Relaxed structures from a DFT study of these cases:
- tetrakis(dimethylamido)hafnium adsorbed on a full inhibitor layer of HCOOH (bound by HCOOH + NH2* → CHO2* + NH3; 4.3 per nm²) on amorphous Si3N4 with 4.3 NH2 and 4.3 NH per nm²
- the reaction N-H* + Hf(NMe2)4 → N-Hf(NMe2)3* + HNMe2 (Hf(NMe2)4 = tetrakis(dimethylamido)hafnium) at a full inhibitor layer of HCOOH (bound by HCOOH + NH2* → CHO2* + NH3; 4.3 per nm²) on amorphous Si3N4 with 4.3 NH2 and 4.3 NH per nm²
- the reaction [CHO2]* + Hf(NMe2)4 → NMe2* + [CHO2]Hf(NMe2)3 (Hf(NMe2)4 = tetrakis(dimethylamido)hafnium) at a full inhibitor layer of HCOOH (bound by HCOOH + NH2* → CHO2* + NH3; 4.3 per nm²) on amorphous Si3N4 with 4.3 NH2 and 4.3 NH per nm²
- tetrakis(dimethylamido)hafnium adsorbed on a full inhibitor layer of HCOOH (bound by HCOOH + NH2* → CHO2* + NH3; 4.3 per nm²), less one molecule per cell, on amorphous Si3N4 with 4.3 NH2 and 4.3 NH per nm²
- the reaction N-H* + Hf(NMe2)4 → N-Hf(NMe2)3* + HNMe2 (Hf(NMe2)4 = tetrakis(dimethylamido)hafnium) at a full inhibitor layer of HCOOH (bound by HCOOH + NH2* → CHO2* + NH3; 4.3 per nm²), less one molecule per cell, on amorphous Si3N4 with 4.3 NH2 and 4.3 NH per nm²
- the reaction [CHO2]* + Hf(NMe2)4 → NMe2* + [CHO2]Hf(NMe2)3 (Hf(NMe2)4 = tetrakis(dimethylamido)hafnium) at a full inhibitor layer of HCOOH (bound by HCOOH + NH2* → CHO2* + NH3; 4.3 per nm²), less one molecule per cell, on amorphous Si3N4 with 4.3 NH2 and 4.3 NH per nm²

They can include metastable forms and reference structures, such as a clean host or a free molecule. Learned potentials proposed many of the starting structures, and made any amorphous part.

A slab (C13H47HfN45O10Si31), relaxed in r2SCAN+rVV10 with the first 39 atoms held:
147
Lattice="10.7284 0 0 0.5929 10.8538 0 0 0 27.5" pbc="T T F"
H 2.188 4.547 6
H 5.754 2.33 6.18
H 10.494 4.261 6.169
H 3.997 7.335 6.398
H 6.981 8.052 6.417
H 3.483 2.948 6.589
H 6.258 10.457 6.727
H 5.228 4.859 6.786
Si 1.007 4.577 6.898
H 1.956 8.568 7.009
H 10.335 1.802 7.178
N 3.734 6.919 7.282
Si 5.192 1.868 7.478
N 3.711 2.662 7.536
N 8.811 6.255 7.483
H 2.967 10.382 7.474
N 5.474 0.144 7.553
H 8.732 0.884 7.605
H 11.187 8.916 7.608
N 0.959 6.191 7.706
Si 7.428 7.49 7.714
N 8.138 0.096 7.828
Si 4.791 5.75 7.882
Si 2.231 7.385 7.867
N 10.335 8.554 8.019
N 1.193 3.546 8.275
Si 10.277 6.88 8.401
N 3.258 10.443 8.433
Si 10.619 2.415 8.501
N 6.178 6.616 8.522
Si 6.697 0.455 8.707
N 6.376 2.136 8.839
Si 2.889 3.427 8.774
Si 9.291 9.658 8.783
Si 8.696 4.95 8.914
N 7.897 8.588 8.904
N 9.094 3.269 8.985
N 3.942 4.813 9.137
N 2.371 7.853 9.543
Si 2.263 0.795 9.615
N 0.541 1.143 9.573
Si 3.482 9.262 9.638
Si 7.493 3.035 9.825
N 9.799 5.961 9.787
N 7.268 4.739 9.878
N 3.087 2.261 9.984
N 4.981 8.646 10.037
Si 6.641 8.915 10.042
Si 6.418 6.197 10.216
N 7.111 10.528 10.344
N 9.647 10.521 10.315
Si 3.927 5.095 10.828
N 3.415 10.563 10.811
Si 10.527 0.253 10.902
Si 1.957 7.077 11.114
N 7.05 7.58 11.085
N 5.004 6.295 11.234
N 2.298 5.345 11.281
N 7.784 2.466 11.446
Si 10.026 5.753 11.449
Si 8.43 10.326 11.514
Si 3.675 2.452 11.596
N 4.659 3.8 11.625
Si 4.692 7.943 11.646
N 0.961 9.677 11.627
N 10.517 4.107 11.808
N 11.099 7.057 11.757
N 4.757 1.257 12.154
Si 9.433 2.76 12.238
N 3.028 7.997 12.154
N 10.475 1.358 12.282
Si 1.444 4.229 12.324
Si 4.382 10.706 12.258
N 8.952 8.857 12.367
Si 6.45 1.737 12.491
N 2.224 2.693 12.536
N 8.686 5.983 12.488
Si 7.937 7.492 12.509
Si 10.631 8.571 12.458
H 4.912 4.106 12.562
N 5.277 9.276 12.62
N 7.4 0.392 12.894
Si 2.132 9.362 12.869
Si 1.288 1.39 13.192
N 2.942 10.839 13.315
H 8.751 5.459 13.354
H 5.508 9.136 13.597
H 7.851 10.701 13.736
O 6.264 2.797 13.78
O 9.027 3.232 13.786
O 1.328 4.901 13.876
O 7.014 7.538 13.928
N 0.854 8.816 13.889
O 3.54 4.968 14.299
C 2.394 5.127 14.644
O 0.815 1.831 14.719
H 0.879 8.208 14.693
H 8.93 1.526 14.939
C 5.537 2.424 14.862
C 8.82 2.614 14.936
O 5.17 1.292 15.054
C 7.651 7.401 15.11
O 8.838 7.257 15.221
H 5.336 3.275 15.514
H 2.636 1.426 15.615
H 2.095 5.472 15.643
H 7.913 10.091 15.712
C 1.684 1.962 15.762
O 8.504 3.249 15.917
H 6.943 7.435 15.947
H 10.431 10.476 15.972
H 5.558 5.067 16.517
O 1.403 2.597 16.731
C 7.848 10.408 16.776
H 6.849 10.826 16.923
C 10.193 10.778 17.008
N 8.277 0.502 17.124
H 7.215 5.157 17.145
H 10.359 0.642 17.331
H 4.124 3.125 17.265
H 9.449 4.995 17.327
C 6.202 4.824 17.386
H 7.927 9.48 17.369
H 10.298 9.872 17.628
N 6.183 3.415 17.71
H 0.35 4.578 17.861
Hf 7.916 2.32 18.058
C 4.852 2.989 18.083
C 10.03 4.653 18.185
H 5.834 5.438 18.223
H 4.847 1.933 18.361
N 9.546 3.383 18.686
H 4.462 3.564 18.937
H 9.981 5.433 18.96
H 0.681 2.799 19.494
H 8.474 10.318 19.523
N 7.346 1.463 19.826
C 10.363 2.941 19.802
H 9.993 1.994 20.201
C 7.49 0.112 20.309
H 6.744 3.362 20.508
H 10.361 3.675 20.623
H 7.124 10.548 20.653
C 6.849 2.335 20.873
H 8.181 0.056 21.166
H 5.863 2.012 21.24
H 7.527 2.358 21.739

A slab (C13H47HfN45O10Si31), relaxed in r2SCAN+rVV10 with the first 39 atoms held:
147
Lattice="10.7284 0 0 0.5929 10.8538 0 0 0 27.5" pbc="T T F"
H 2.188 4.547 6
H 5.754 2.33 6.18
H 10.494 4.261 6.169
H 3.997 7.335 6.398
H 6.981 8.052 6.417
H 3.483 2.948 6.589
H 6.258 10.457 6.727
H 5.228 4.859 6.786
Si 1.007 4.577 6.898
H 1.956 8.568 7.009
H 10.335 1.802 7.178
N 3.734 6.919 7.282
Si 5.192 1.868 7.478
N 3.711 2.662 7.536
N 8.811 6.255 7.483
H 2.967 10.382 7.474
N 5.474 0.144 7.553
H 8.732 0.884 7.605
H 11.187 8.916 7.608
N 0.959 6.191 7.706
Si 7.428 7.49 7.714
N 8.138 0.096 7.828
Si 4.791 5.75 7.882
Si 2.231 7.385 7.867
N 10.335 8.554 8.019
N 1.193 3.546 8.275
Si 10.277 6.88 8.401
N 3.258 10.443 8.433
Si 10.619 2.415 8.501
N 6.178 6.616 8.522
Si 6.697 0.455 8.707
N 6.376 2.136 8.839
Si 2.889 3.427 8.774
Si 9.291 9.658 8.783
Si 8.696 4.95 8.914
N 7.897 8.588 8.904
N 9.094 3.269 8.985
N 3.942 4.813 9.137
N 2.371 7.853 9.543
Si 2.263 0.797 9.615
N 0.541 1.143 9.571
Si 3.482 9.262 9.638
Si 7.495 3.035 9.821
N 9.802 5.956 9.788
N 7.268 4.739 9.878
N 3.084 2.265 9.993
N 4.98 8.645 10.035
Si 6.64 8.913 10.041
Si 6.416 6.196 10.216
N 7.105 10.529 10.343
N 9.646 10.527 10.315
Si 3.923 5.098 10.825
N 3.419 10.565 10.808
Si 10.531 0.253 10.903
Si 1.95 7.081 11.112
N 7.05 7.577 11.081
N 5.001 6.296 11.232
N 2.291 5.346 11.272
N 7.786 2.459 11.439
Si 10.02 5.754 11.454
Si 8.427 10.33 11.51
Si 3.668 2.459 11.609
N 4.658 3.801 11.621
Si 4.686 7.943 11.644
N 0.958 9.671 11.623
N 10.511 4.113 11.841
N 11.093 7.059 11.759
N 4.747 1.263 12.186
N 3.022 7.998 12.155
N 10.49 1.358 12.282
Si 9.433 2.752 12.261
Si 1.444 4.243 12.332
Si 4.376 10.703 12.259
N 8.942 8.862 12.363
Si 6.448 1.74 12.467
N 8.679 5.986 12.49
Si 7.927 7.495 12.511
Si 10.622 8.573 12.457
N 2.222 2.708 12.556
H 4.902 4.121 12.555
N 5.28 9.275 12.617
N 7.39 0.397 12.893
Si 2.125 9.361 12.875
Si 1.303 1.394 13.199
N 2.934 10.841 13.307
H 8.741 5.457 13.354
H 5.418 9.114 13.61
O 6.269 2.849 13.732
H 7.799 10.687 13.713
O 9.017 3.148 13.82
O 1.377 4.953 13.872
O 7 7.518 13.927
N 0.838 8.825 13.889
O 3.609 5.128 14.156
C 2.478 5.303 14.539
O 0.76 1.785 14.735
H 0.86 8.237 14.708
H 8.98 1.319 14.753
C 8.843 2.393 14.927
C 5.706 2.535 14.889
C 7.651 7.376 15.1
H 3.947 8.831 15.112
O 5.431 1.391 15.209
O 8.848 7.329 15.195
H 5.506 3.387 15.544
H 2.227 5.775 15.498
H 5.554 9.273 15.744
O 2.685 1.848 15.897
C 1.477 1.875 15.856
H 6.949 7.309 15.94
H 7.438 10.438 15.851
O 8.549 2.882 15.978
C 4.517 9.074 16.036
H 1.947 10.082 16.087
H 4.521 8.14 16.632
H 0.831 1.989 16.734
N 3.966 10.185 16.747
H 8.203 0.211 16.8
H 4.076 5.037 16.934
C 7.855 10.492 16.862
C 2.567 9.99 17.001
H 2.742 3.9 17.219
H 8.13 9.468 17.164
Hf 4.46 1.025 17.427
H 2.358 8.988 17.415
N 4.651 3.121 17.63
C 3.719 4.218 17.585
H 6.324 4.434 17.594
H 2.2 10.709 17.738
N 6.328 0.234 17.786
H 6.661 2.813 18.204
C 5.906 3.6 18.189
H 3.564 4.671 18.58
C 6.909 0.23 19.117
H 7.846 0.809 19.146
H 5.783 3.983 19.216
H 4.214 9.595 19.195
N 3.676 0.841 19.314
H 7.744 10.063 19.451
H 6.221 0.669 19.84
H 3.639 2.859 19.888
C 4.051 10.392 19.92
C 3.483 1.87 20.315
H 3.029 10.297 20.32
H 2.468 1.83 20.74
H 4.737 10.229 20.766
H 4.179 1.748 21.161

A slab (C13H47HfN45O10Si31), relaxed in r2SCAN+rVV10 with the first 39 atoms held:
147
Lattice="10.7284 0 0 0.5929 10.8538 0 0 0 27.5" pbc="T T F"
H 2.188 4.547 6
H 5.754 2.33 6.18
H 10.494 4.261 6.169
H 3.997 7.335 6.398
H 6.981 8.052 6.417
H 3.483 2.948 6.589
H 6.258 10.457 6.727
H 5.228 4.859 6.786
Si 1.007 4.577 6.898
H 1.956 8.568 7.009
H 10.335 1.802 7.178
N 3.734 6.919 7.282
Si 5.192 1.868 7.478
N 3.711 2.662 7.536
N 8.811 6.255 7.483
H 2.967 10.382 7.474
N 5.474 0.144 7.553
H 8.732 0.884 7.605
H 11.187 8.916 7.608
N 0.959 6.191 7.706
Si 7.428 7.49 7.714
N 8.138 0.096 7.828
Si 4.791 5.75 7.882
Si 2.231 7.385 7.867
N 10.335 8.554 8.019
N 1.193 3.546 8.275
Si 10.277 6.88 8.401
N 3.258 10.443 8.433
Si 10.619 2.415 8.501
N 6.178 6.616 8.522
Si 6.697 0.455 8.707
N 6.376 2.136 8.839
Si 2.889 3.427 8.774
Si 9.291 9.658 8.783
Si 8.696 4.95 8.914
N 7.897 8.588 8.904
N 9.094 3.269 8.985
N 3.942 4.813 9.137
N 2.371 7.853 9.543
Si 2.268 0.797 9.612
N 0.546 1.14 9.559
Si 3.482 9.262 9.637
Si 7.494 3.039 9.819
N 9.805 5.949 9.795
N 7.268 4.743 9.877
N 3.094 2.259 9.986
N 4.979 8.642 10.031
Si 6.638 8.918 10.041
Si 6.414 6.199 10.218
N 7.104 10.535 10.344
N 9.644 10.53 10.307
Si 3.917 5.097 10.824
N 3.425 10.566 10.807
Si 10.532 0.25 10.888
Si 1.947 7.079 11.111
N 7.04 7.585 11.089
N 4.997 6.293 11.231
N 2.282 5.343 11.269
N 7.783 2.477 11.439
Si 10.005 5.762 11.471
Si 8.427 10.329 11.51
Si 3.665 2.458 11.607
N 4.652 3.801 11.611
Si 4.686 7.94 11.641
N 0.963 9.668 11.605
N 11.094 7.056 11.767
N 10.487 4.123 11.911
N 4.746 1.269 12.208
N 3.022 7.994 12.151
N 10.495 1.355 12.255
Si 9.421 2.737 12.266
Si 1.445 4.243 12.339
N 8.954 8.87 12.347
Si 4.377 10.705 12.261
Si 6.453 1.747 12.469
N 2.209 2.705 12.527
H 4.906 4.114 12.545
N 8.672 6.005 12.509
Si 7.932 7.514 12.512
Si 10.628 8.578 12.451
N 5.265 9.272 12.616
N 7.351 0.377 12.872
Si 2.127 9.364 12.856
Si 1.292 1.394 13.183
N 2.931 10.841 13.302
H 8.818 5.554 13.419
H 5.515 9.127 13.587
O 6.225 2.915 13.68
H 7.487 0.001 13.797
O 8.938 2.749 13.858
O 1.421 4.924 13.894
O 7.033 7.575 13.948
N 0.847 8.838 13.88
O 3.654 5.135 14.169
C 2.523 5.244 14.571
O 0.8 1.801 14.737
H 0.858 8.241 14.693
C 5.948 2.656 14.939
C 8.972 3.458 14.977
O 9.085 4.656 15.044
C 7.723 7.593 15.105
O 8.921 7.626 15.174
O 6.121 1.563 15.448
O 2.875 2.233 15.531
H 5.581 3.521 15.496
H 5.986 10.128 15.522
H 9.283 0.426 15.621
H 2.267 5.629 15.569
H 4.228 10.301 15.62
C 1.69 2.127 15.691
H 8.323 10.431 15.748
H 8.838 2.805 15.854
H 7.047 7.582 15.969
C 5.124 9.994 16.183
C 9.178 10.796 16.325
H 5.021 8.912 16.387
H 1.177 2.294 16.649
H 9.689 9.906 16.72
H 4.182 4.539 17.229
H 6.684 5.028 17.152
N 8.142 0.824 17.384
N 5.287 10.747 17.404
Hf 6.175 1.271 17.845
H 10.013 1.753 17.764
H 3.213 10.793 17.845
N 5.746 3.279 17.914
H 7.766 3.863 17.925
H 3.665 3.046 18.021
C 4.42 3.836 18.047
C 6.765 4.301 17.98
C 9.233 1.158 18.273
C 4.175 10.49 18.295
H 4.085 9.419 18.538
H 9.732 0.259 18.669
H 6.707 4.88 18.916
H 4.305 4.393 18.991
H 8.875 1.742 19.124
H 3.704 0.183 19.232
H 7.273 9.843 19.547
N 6.231 1.02 19.873
C 7.12 10.546 20.373
H 5.818 2.948 20.565
C 6.032 1.952 20.956
H 6.301 10.149 20.994
H 8.031 10.535 20.991
H 5.194 1.653 21.606
H 6.92 2.023 21.604

A slab (C5H23N41O10Si31), relaxed in r2SCAN+rVV10 with the first 39 atoms held:
110
Lattice="10.7284 0 0 0.5929 10.8538 0 0 0 25" pbc="T T F"
H 2.188 4.547 6
H 5.754 2.33 6.18
H 10.494 4.261 6.169
H 3.997 7.335 6.398
H 6.981 8.052 6.418
H 3.483 2.948 6.589
H 6.258 10.457 6.727
H 5.228 4.859 6.786
Si 1.007 4.577 6.898
H 1.956 8.568 7.009
H 10.335 1.802 7.179
N 3.734 6.919 7.282
Si 5.192 1.868 7.478
N 3.711 2.662 7.536
N 8.811 6.255 7.483
H 2.967 10.382 7.474
N 5.474 0.144 7.553
H 8.732 0.884 7.606
H 11.187 8.916 7.608
N 0.959 6.191 7.706
Si 7.428 7.49 7.714
N 8.138 0.096 7.828
Si 4.791 5.75 7.882
Si 2.231 7.385 7.867
N 10.335 8.554 8.019
N 1.193 3.546 8.275
Si 10.277 6.88 8.401
N 3.258 10.443 8.433
Si 10.619 2.415 8.501
N 6.178 6.616 8.522
Si 6.697 0.455 8.707
N 6.376 2.136 8.839
Si 2.889 3.427 8.774
Si 9.291 9.658 8.783
Si 8.696 4.95 8.914
N 7.897 8.588 8.904
N 9.094 3.269 8.985
N 3.942 4.813 9.137
N 2.371 7.853 9.543
Si 2.269 0.799 9.612
N 0.548 1.142 9.556
Si 3.479 9.263 9.638
Si 7.491 3.038 9.827
N 9.805 5.95 9.793
N 7.268 4.743 9.879
N 3.092 2.264 9.991
N 4.977 8.646 10.03
Si 6.635 8.92 10.036
Si 6.413 6.198 10.216
N 7.106 10.534 10.337
N 9.647 10.538 10.301
Si 3.92 5.093 10.827
N 3.42 10.567 10.809
Si 10.534 0.255 10.885
Si 1.952 7.078 11.111
N 7.031 7.588 11.086
N 4.996 6.294 11.229
N 2.286 5.341 11.272
N 7.777 2.482 11.456
Si 10.01 5.764 11.467
Si 8.43 10.335 11.499
Si 3.67 2.458 11.611
N 4.657 3.802 11.628
Si 4.691 7.942 11.64
N 0.964 9.674 11.602
N 11.099 7.058 11.763
N 10.49 4.124 11.903
N 3.025 7.998 12.149
N 4.749 1.265 12.195
N 10.497 1.362 12.249
Si 9.422 2.742 12.26
Si 1.445 4.242 12.34
N 8.955 8.869 12.329
Si 4.377 10.709 12.261
Si 10.629 8.581 12.442
Si 6.452 1.741 12.501
N 2.214 2.705 12.54
N 8.677 6.012 12.502
Si 7.934 7.516 12.499
H 4.9 4.116 12.566
N 5.267 9.278 12.616
N 7.382 0.38 12.872
Si 2.128 9.368 12.853
Si 1.289 1.395 13.186
N 2.933 10.844 13.311
H 8.802 5.555 13.412
H 5.519 9.138 13.586
O 6.225 2.814 13.788
H 7.934 10.75 13.756
O 8.957 2.781 13.858
O 1.404 4.917 13.898
O 7.03 7.577 13.932
N 0.846 8.837 13.874
O 3.634 5.169 14.166
C 2.504 5.244 14.576
O 0.747 1.781 14.729
H 0.86 8.231 14.679
C 5.753 2.336 14.953
C 8.918 3.508 14.953
O 8.992 4.709 15.023
C 7.687 7.65 15.103
O 5.719 1.169 15.241
O 8.879 7.737 15.211
H 5.414 3.152 15.603
H 2.245 5.604 15.583
C 1.537 2.189 15.731
O 2.712 2.418 15.654
H 8.786 2.868 15.837
H 6.985 7.625 15.948
H 0.949 2.3 16.654

A slab (C5H23N41O10Si31), relaxed in r2SCAN+rVV10 with the first 39 atoms held:
110
Lattice="10.7284 0 0 0.5929 10.8538 0 0 0 25" pbc="T T F"
H 2.188 4.547 6
H 5.754 2.33 6.18
H 10.494 4.261 6.169
H 3.997 7.335 6.398
H 6.981 8.052 6.418
H 3.483 2.948 6.589
H 6.258 10.457 6.727
H 5.228 4.859 6.786
Si 1.007 4.577 6.898
H 1.956 8.568 7.009
H 10.335 1.802 7.179
N 3.734 6.919 7.282
Si 5.192 1.868 7.478
N 3.711 2.662 7.536
N 8.811 6.255 7.483
H 2.967 10.382 7.474
N 5.474 0.144 7.553
H 8.732 0.884 7.606
H 11.187 8.916 7.608
N 0.959 6.191 7.706
Si 7.428 7.49 7.714
N 8.138 0.096 7.828
Si 4.791 5.75 7.882
Si 2.231 7.385 7.867
N 10.335 8.554 8.019
N 1.193 3.546 8.275
Si 10.277 6.88 8.401
N 3.258 10.443 8.433
Si 10.619 2.415 8.501
N 6.178 6.616 8.522
Si 6.697 0.455 8.707
N 6.376 2.136 8.839
Si 2.889 3.427 8.774
Si 9.291 9.658 8.783
Si 8.696 4.95 8.914
N 7.897 8.588 8.904
N 9.094 3.269 8.985
N 3.942 4.813 9.137
N 2.371 7.853 9.543
Si 2.26 0.794 9.614
N 0.538 1.145 9.573
Si 3.483 9.262 9.637
Si 7.494 3.033 9.828
N 9.799 5.957 9.791
N 7.27 4.739 9.884
N 3.09 2.256 9.978
N 4.981 8.643 10.037
Si 6.645 8.91 10.044
Si 6.421 6.198 10.216
N 7.106 10.526 10.345
N 9.642 10.523 10.319
Si 3.93 5.097 10.828
N 3.412 10.562 10.809
Si 10.522 0.261 10.904
Si 1.952 7.074 11.109
N 7.072 7.57 11.072
N 5.009 6.298 11.249
N 2.298 5.344 11.275
N 7.782 2.463 11.448
Si 10.024 5.754 11.458
Si 8.423 10.334 11.52
Si 3.672 2.451 11.59
N 4.663 3.795 11.611
Si 4.675 7.951 11.643
N 0.959 9.684 11.625
N 11.095 7.062 11.749
N 10.512 4.114 11.839
N 4.75 1.259 12.167
N 3.016 7.994 12.151
N 10.474 1.357 12.287
Si 9.427 2.758 12.269
Si 1.449 4.233 12.331
Si 4.378 10.704 12.257
Si 10.63 8.576 12.446
N 8.948 8.862 12.378
Si 6.444 1.747 12.491
N 2.219 2.691 12.52
N 8.706 6.006 12.528
Si 7.928 7.501 12.519
H 4.894 4.088 12.557
N 5.266 9.272 12.624
N 7.388 0.399 12.902
Si 2.13 9.364 12.866
Si 1.29 1.393 13.191
H 8.706 5.411 13.349
N 2.938 10.839 13.314
H 5.398 9.116 13.621
H 7.782 10.686 13.717
O 6.246 2.837 13.76
O 8.996 3.186 13.811
O 1.394 4.933 13.873
O 7.063 7.624 13.929
N 0.851 8.807 13.885
O 3.61 4.786 14.247
H 6.377 5.753 14.478
C 6.152 6.83 14.534
C 2.498 5.085 14.611
O 0.842 1.869 14.712
H 0.932 8.161 14.655
H 9.099 1.445 14.898
C 5.661 2.423 14.906
C 8.807 2.5 14.964
O 5.359 1.281 15.126
O 5.199 7.294 15.088
H 5.501 3.262 15.59
H 2.27 5.504 15.597
H 2.559 1.351 15.733
C 1.716 2.059 15.743
O 8.35 3.028 15.931
O 1.546 2.91 16.56

A slab (C5H23N41O10Si31), relaxed in r2SCAN+rVV10 with the first 39 atoms held:
110
Lattice="10.7284 0 0 0.5929 10.8538 0 0 0 25" pbc="T T F"
H 2.188 4.547 6
H 5.754 2.33 6.18
H 10.494 4.261 6.169
H 3.997 7.335 6.398
H 6.981 8.052 6.418
H 3.483 2.948 6.589
H 6.258 10.457 6.727
H 5.228 4.859 6.786
Si 1.007 4.577 6.898
H 1.956 8.568 7.009
H 10.335 1.802 7.179
N 3.734 6.919 7.282
Si 5.192 1.868 7.478
N 3.711 2.662 7.536
N 8.811 6.255 7.483
H 2.967 10.382 7.474
N 5.474 0.144 7.553
H 8.732 0.884 7.606
H 11.187 8.916 7.608
N 0.959 6.191 7.706
Si 7.428 7.49 7.714
N 8.138 0.096 7.828
Si 4.791 5.75 7.882
Si 2.231 7.385 7.867
N 10.335 8.554 8.019
N 1.193 3.546 8.275
Si 10.277 6.88 8.401
N 3.258 10.443 8.433
Si 10.619 2.415 8.501
N 6.178 6.616 8.522
Si 6.697 0.455 8.707
N 6.376 2.136 8.839
Si 2.889 3.427 8.774
Si 9.291 9.658 8.783
Si 8.696 4.95 8.914
N 7.897 8.588 8.904
N 9.094 3.269 8.985
N 3.942 4.813 9.137
N 2.371 7.853 9.543
Si 2.262 0.795 9.615
N 0.54 1.144 9.57
Si 3.483 9.263 9.638
Si 7.492 3.034 9.827
N 9.797 5.958 9.791
N 7.27 4.74 9.884
N 3.088 2.258 9.984
N 4.98 8.642 10.039
Si 6.642 8.91 10.043
Si 6.419 6.198 10.215
N 7.105 10.526 10.342
N 9.643 10.525 10.315
Si 3.93 5.094 10.829
N 3.415 10.562 10.811
Si 10.523 0.262 10.901
Si 1.953 7.074 11.106
N 7.067 7.571 11.073
N 5.008 6.296 11.246
N 2.295 5.343 11.266
N 7.78 2.469 11.451
Si 10.022 5.756 11.457
Si 8.425 10.332 11.513
Si 3.671 2.451 11.599
N 4.668 3.79 11.609
Si 4.676 7.948 11.645
N 0.955 9.683 11.622
N 11.096 7.06 11.75
N 10.511 4.119 11.841
N 4.747 1.258 12.183
N 3.015 7.996 12.151
N 10.477 1.362 12.279
Si 9.427 2.757 12.26
Si 1.449 4.238 12.325
Si 4.373 10.705 12.266
Si 10.628 8.575 12.441
N 8.948 8.859 12.368
Si 6.445 1.745 12.495
N 2.214 2.698 12.529
N 8.704 6.007 12.53
Si 7.925 7.502 12.518
H 4.895 4.092 12.554
N 5.263 9.271 12.628
N 7.393 0.395 12.894
Si 2.125 9.366 12.864
Si 1.293 1.399 13.199
N 2.929 10.842 13.315
H 8.715 5.415 13.353
H 5.449 9.13 13.617
H 7.777 10.686 13.709
O 6.24 2.819 13.781
O 9.017 3.196 13.81
O 1.416 4.929 13.879
O 7.066 7.636 13.933
N 0.846 8.807 13.882
O 3.661 5.027 14.068
H 6.445 5.727 14.431
C 2.559 5.196 14.522
C 6.245 6.797 14.607
O 0.732 1.779 14.726
H 0.928 8.159 14.651
H 8.869 1.421 14.831
C 5.715 2.33 14.933
C 8.833 2.51 14.958
O 5.59 1.158 15.155
O 5.391 7.217 15.328
H 2.371 5.598 15.526
H 5.436 3.139 15.616
O 2.631 2.515 15.703
C 1.468 2.235 15.758
O 8.638 3.074 15.993
H 0.839 2.328 16.654

A slab (C13H47HfN45O10Si31), relaxed in r2SCAN+rVV10 with the first 39 atoms held:
147
Lattice="10.7284 0 0 0.5929 10.8538 0 0 0 27.5" pbc="T T F"
H 2.188 4.547 6
H 5.754 2.33 6.18
H 10.494 4.261 6.169
H 3.997 7.335 6.398
H 6.981 8.052 6.417
H 3.483 2.948 6.589
H 6.258 10.457 6.727
H 5.228 4.859 6.786
Si 1.007 4.577 6.898
H 1.956 8.568 7.009
H 10.335 1.802 7.178
N 3.734 6.919 7.282
Si 5.192 1.868 7.478
N 3.711 2.662 7.536
N 8.811 6.255 7.483
H 2.967 10.382 7.474
N 5.474 0.144 7.553
H 8.732 0.884 7.605
H 11.187 8.916 7.608
N 0.959 6.191 7.706
Si 7.428 7.49 7.714
N 8.138 0.096 7.828
Si 4.791 5.75 7.882
Si 2.231 7.385 7.867
N 10.335 8.554 8.019
N 1.193 3.546 8.275
Si 10.277 6.88 8.401
N 3.258 10.443 8.433
Si 10.619 2.415 8.501
N 6.178 6.616 8.522
Si 6.697 0.455 8.707
N 6.376 2.136 8.839
Si 2.889 3.427 8.774
Si 9.291 9.658 8.783
Si 8.696 4.95 8.914
N 7.897 8.588 8.904
N 9.094 3.269 8.985
N 3.942 4.813 9.137
N 2.371 7.853 9.543
Si 2.255 0.793 9.613
N 0.531 1.139 9.579
Si 3.477 9.263 9.641
Si 7.494 3.034 9.819
N 9.807 5.958 9.787
N 7.268 4.738 9.878
N 3.084 2.257 9.981
N 4.976 8.644 10.045
Si 6.638 8.912 10.039
Si 6.421 6.199 10.212
N 9.642 10.498 10.329
N 7.107 10.525 10.35
Si 3.926 5.104 10.826
N 3.411 10.567 10.807
Si 10.527 0.229 10.912
Si 1.941 7.095 11.125
N 7.08 7.573 11.054
N 5.013 6.298 11.247
N 2.294 5.356 11.268
N 7.784 2.458 11.437
Si 10.033 5.764 11.452
Si 8.426 10.31 11.53
Si 3.669 2.447 11.591
N 4.653 3.796 11.614
Si 4.666 7.946 11.651
N 0.957 9.666 11.652
N 10.525 4.115 11.817
N 11.089 7.07 11.787
N 4.743 1.254 12.181
Si 9.434 2.767 12.233
N 3.014 8 12.169
N 10.464 1.356 12.287
Si 1.456 4.238 12.315
Si 4.363 10.694 12.256
N 8.936 8.849 12.434
Si 6.443 1.739 12.472
N 2.219 2.69 12.53
N 8.68 5.974 12.479
Si 7.914 7.477 12.502
H 4.87 4.099 12.56
Si 10.642 8.579 12.553
N 5.278 9.27 12.624
N 7.391 0.399 12.906
Si 2.093 9.338 12.945
Si 1.283 1.387 13.173
H 8.708 5.383 13.301
N 2.927 10.839 13.312
H 5.437 9.124 13.617
O 6.258 2.846 13.738
H 7.728 10.674 13.698
O 9.004 3.259 13.766
O 1.418 4.914 13.863
O 7.006 7.489 13.91
H 6.522 5.481 14.015
N 0.854 8.78 14.001
O 3.648 4.995 14.182
C 2.519 5.201 14.563
C 6.576 6.407 14.61
O 0.821 1.791 14.732
H 9.798 6.884 14.727
H 8.967 1.546 14.865
C 5.712 2.462 14.907
C 8.767 2.622 14.921
O 5.452 1.318 15.183
H 10.068 5.2 15.163
H 10.135 10.469 15.16
H 8.592 8.71 15.265
H 2.786 1.877 15.374
H 2.26 5.645 15.531
H 3.727 10.127 15.456
H 5.544 3.323 15.564
C 9.838 6.191 15.572
H 4.924 8.817 15.608
C 1.744 2.034 15.698
O 6.283 6.484 15.763
O 8.363 3.194 15.89
H 8.843 6.137 16.034
H 7.851 10.16 15.982
C 4.062 9.307 16.092
C 8.657 9.423 16.082
N 9.981 10.076 16.089
Hf 0.959 8.435 16.255
N 3.001 8.364 16.352
N 10.842 6.62 16.523
O 1.432 2.375 16.799
H 4.271 6.716 16.753
H 10.337 0.869 17.031
H 8.568 0.99 16.952
H 8.512 8.89 17.023
H 4.458 9.743 17.023
C 9.408 0.306 17.094
H 0.637 4.699 17.246
C 3.486 7.308 17.234
H 2.68 6.632 17.524
C 10.961 5.657 17.602
H 9.978 5.441 18.042
H 9.93 10.714 18.081
H 3.902 7.728 18.162
N 0.868 8.859 18.293
H 0.877 6.041 18.392
H 2.652 9.973 18.358
H 9.784 7.861 18.688
C 1.808 9.707 18.997
C 10.52 8.494 19.188
H 1.343 10.647 19.338
H 9.989 9.37 19.601
H 2.206 9.21 19.896
H 10.9 7.937 20.059
